Relaxed surfaces of LiTaN2 (I-42d)

Miller indices refer to the conventional cell with roughly a = 4.8 Å, c = 9.1 Å. A slab's termination, or an adsorbate's site, needn't be the most stable one. Unless it was free, the lattice is the bulk crystal's, which may come from another functional.

A (100) slab (10 Li, 20 N and 10 Ta atoms), relaxed in r2SCAN:
40
Lattice="4.7981 0 0 0 9.1143 0 0 0 26.8952" pbc="T T F"
Li 4.773 8.815 7.9
Li 1.853 3.457 8.257
N 3.728 3.704 8.744
N 1.097 1.126 8.765
N 3.488 7.686 8.844
N 1.373 5.51 8.993
Ta 3.149 5.616 9.175
Ta 2.379 9.052 9.744
Ta 4.657 2.337 9.751
Li 0.394 6.955 9.937
N 3.504 1.117 10.741
N 0.856 3.208 11.147
N 1.395 8.1 11.127
N 3.586 5.726 11.174
Li 4.767 0.111 12.185
Li 2.332 2.215 12.182
Ta 4.759 4.498 12.205
Ta 2.363 6.862 12.235
N 1.171 5.675 13.178
N 3.737 3.418 13.448
N 3.374 7.975 13.448
N 1.171 1.161 13.717
Ta 4.759 2.338 14.691
Li 2.332 4.621 14.713
Li 4.767 6.724 14.71
Ta 2.363 9.088 14.66
N 3.586 1.11 15.722
N 0.856 3.628 15.748
N 1.395 7.851 15.768
N 3.504 5.719 16.154
Li 0.394 8.995 16.958
Ta 4.657 4.499 17.145
Ta 2.379 6.898 17.151
Ta 3.149 1.22 17.72
N 1.373 1.326 17.902
N 1.097 5.71 18.13
N 3.488 8.264 18.051
N 3.728 3.132 18.151
Li 1.853 3.378 18.638
Li 4.773 7.135 18.996

A (100) slab (10 Li, 20 N and 10 Ta atoms), relaxed in r2SCAN with the first 12 atoms held:
40
Lattice="4.7981 0 0 0 9.1143 0 0 0 26.707" pbc="T T F"
N 3.599 1.139 12.06
N 1.011 3.418 12.248
N 1.388 7.975 12.248
N 3.599 5.696 12.436
Li 0 0 13.448
Li 2.399 2.279 13.448
Ta 0 4.557 13.448
Ta 2.399 6.836 13.448
N 1.2 5.696 14.459
N 3.787 3.418 14.647
N 3.41 7.975 14.647
N 1.2 1.139 14.835
N 1.232 3.56 7.637
N 3.599 5.696 7.638
N 1.167 7.833 7.637
Ta 0.027 4.564 8.597
Ta 2.372 6.829 8.597
Li 2.321 2.372 8.707
Li 0.078 9.021 8.707
N 1.2 5.696 9.695
N 3.796 3.348 9.821
N 3.401 8.045 9.821
N 1.2 1.139 10.007
Ta 2.4 0.011 11.02
Ta 4.797 2.268 11.02
Li 2.395 4.532 10.954
Li 0.004 6.861 10.954
Ta 0.001 2.284 15.822
Li 2.394 4.598 15.767
Li 0.005 6.795 15.767
Ta 2.398 9.109 15.822
N 3.599 1.139 16.85
N 1.032 3.329 17.112
N 1.367 8.064 17.112
N 3.599 5.696 17.218
Li 2.542 2.431 17.901
Li 4.655 8.962 17.901
Ta 0.199 4.75 18.122
Ta 2.2 6.643 18.122
N 1.2 5.696 19.431

A (112) slab (16 Li, 32 N and 16 Ta atoms), relaxed in r2SCAN with the first 24 atoms held:
64
Lattice="6.7855 0 0 0 11.3629 0 0 0 25.7856" pbc="T T F"
Li 1.696 1.211 10.959
Ta 5.089 1.211 10.959
Li 0 4.052 10.959
Ta 3.393 4.052 10.959
Li 1.696 6.893 10.959
Ta 5.089 6.893 10.959
Li 0 9.734 10.959
Ta 3.393 9.734 10.959
N 5.222 1.231 12.893
N 3.26 4.072 12.893
N 5.222 6.912 12.893
N 3.26 9.753 12.893
N 1.563 1.39 13.106
N 0.133 4.231 13.106
N 1.563 7.071 13.106
N 0.133 9.912 13.106
Ta 0 0.397 13.68
Li 3.393 0.397 13.68
Ta 1.696 3.237 13.68
Li 5.089 3.237 13.68
Ta 0 6.078 13.68
Li 3.393 6.078 13.68
Ta 1.696 8.919 13.68
Li 5.089 8.919 13.68
Li 5.53 4.771 7.162
N 5.698 2.945 7.567
N 0.808 0.583 7.729
N 2.057 3.696 7.699
N 1.403 6.782 7.705
N 6.472 9.354 7.894
N 4.72 6.439 7.994
Ta 1.329 10.261 8.13
Li 3.843 2.62 8.18
Ta 0.479 2.468 8.316
Ta 2.603 5.396 8.29
Ta 6.443 7.428 8.286
Li 3.506 7.874 8.44
Li 5.602 11.076 8.368
N 1.797 10.349 9.987
N 2.02 5.112 10.116
N 6.704 2.041 10.205
N 6.689 7.591 10.186
N 3.531 2.189 10.344
N 4.945 10.735 10.327
N 3.527 7.927 10.409
N 4.994 4.991 10.59
N 4.811 3.729 15.388
N 4.795 9.423 15.376
N 1.813 3.401 15.634
N 1.805 9.083 15.63
N 6.66 0.441 15.655
N 6.662 6.122 15.657
Li 6.77 2.476 16.028
Li 6.774 8.147 16.036
N 3.616 0.863 16.178
Li 1.776 5.45 16.22
N 3.62 6.547 16.157
Li 1.773 11.138 16.224
Ta 3.495 2.836 16.471
Ta 4.989 5.265 16.528
Ta 3.494 8.516 16.462
Ta 4.988 10.946 16.53
N 4.12 4.06 17.82
N 4.132 9.724 17.817

A (101) slab (6 Li, 12 N and 6 Ta atoms), relaxed in r2SCAN with the first 8 atoms held:
24
Lattice="4.7981 0 0 -2.399 5.1501 0 0 0 26.9398" pbc="T T F"
Li 2.399 2.915 11.696
N 1.011 1.348 12.226
Li 0 4.931 12.757
N -1.2 3.277 13.454
Ta 0 1.797 13.819
N 3.787 0.231 14.349
Ta 2.399 3.814 14.88
N 1.2 2.335 15.244
Li 2.448 4.882 7.731
N 1.102 3.652 8.158
Li 2.181 2.085 8.757
N 1.179 0.362 9.193
Ta -0.001 4.006 9.59
N -1.043 2.389 10.079
Ta -0.025 0.855 10.627
N 1.185 4.549 11.072
Li 2.388 0.685 15.892
N -1.366 4.267 16.492
Li 0.028 2.679 16.973
N 3.577 1 17.745
Ta 2.444 4.68 18.071
N 1.534 3.045 18.584
Ta 2.463 1.529 19.174
N 1.225 0.163 19.455

A (111) slab (14 Li, 28 N and 14 Ta atoms), relaxed in r2SCAN with the first 22 atoms held:
56
Lattice="6.7855 0 0 -3.3928 9.7253 0 0 0 25.7791" pbc="T T F"
Ta 1.696 2.727 10.902
Li 5.089 2.727 10.902
N 1.563 8.704 11.175
N -1.563 8.611 11.425
Li 0 0 11.697
Ta 3.393 0 11.697
N 3.526 5.977 11.97
N -0.133 5.884 12.219
Ta -1.696 6.998 12.492
Li 1.696 6.998 12.492
N 1.563 3.25 12.765
N 5.222 3.157 13.014
Ta 0 4.271 13.287
Li 3.393 4.271 13.287
N 3.526 0.522 13.56
N -0.133 0.429 13.809
Li 1.696 1.544 14.082
Ta 5.089 1.544 14.082
N -1.83 7.52 14.355
N 1.83 7.428 14.604
Li 0 8.542 14.877
Ta 3.393 8.542 14.877
N -0.137 3.618 7.647
Li 1.779 3.442 7.959
N 1.524 1.102 8.132
Ta -0.841 5.297 8.069
N 5.272 0.112 8.345
Ta -0.164 1.643 8.476
N 0.309 6.746 8.63
Li 3.402 1.007 8.651
N 3.343 7.19 9.07
Ta 1.683 8.158 9.236
Li -2.025 8.708 9.234
N 5.131 4.74 9.662
N 1.989 4.323 9.835
Ta 3.451 5.56 10.11
N 0.008 1.929 10.41
Li 0.322 5.491 10.398
N 3.272 1.608 10.655
N 0.118 4.745 15.16
N 1.934 1.861 15.822
N 3.175 4.709 15.81
Ta 1.63 5.834 15.758
Li -1.705 5.752 15.851
N 4.956 2.068 15.97
Li 0.02 2.988 16.125
Ta 3.321 2.903 16.65
N 3.559 9.21 16.745
Li 5.096 0.33 17.028
N -0.078 9.046 17.038
Ta 1.837 0.552 17.219
N 1.487 6.499 17.556
N -1.493 6.543 17.709
Li 3.476 7.32 17.705
Ta -0.038 7.462 18.149
N 2.708 1.98 18.251
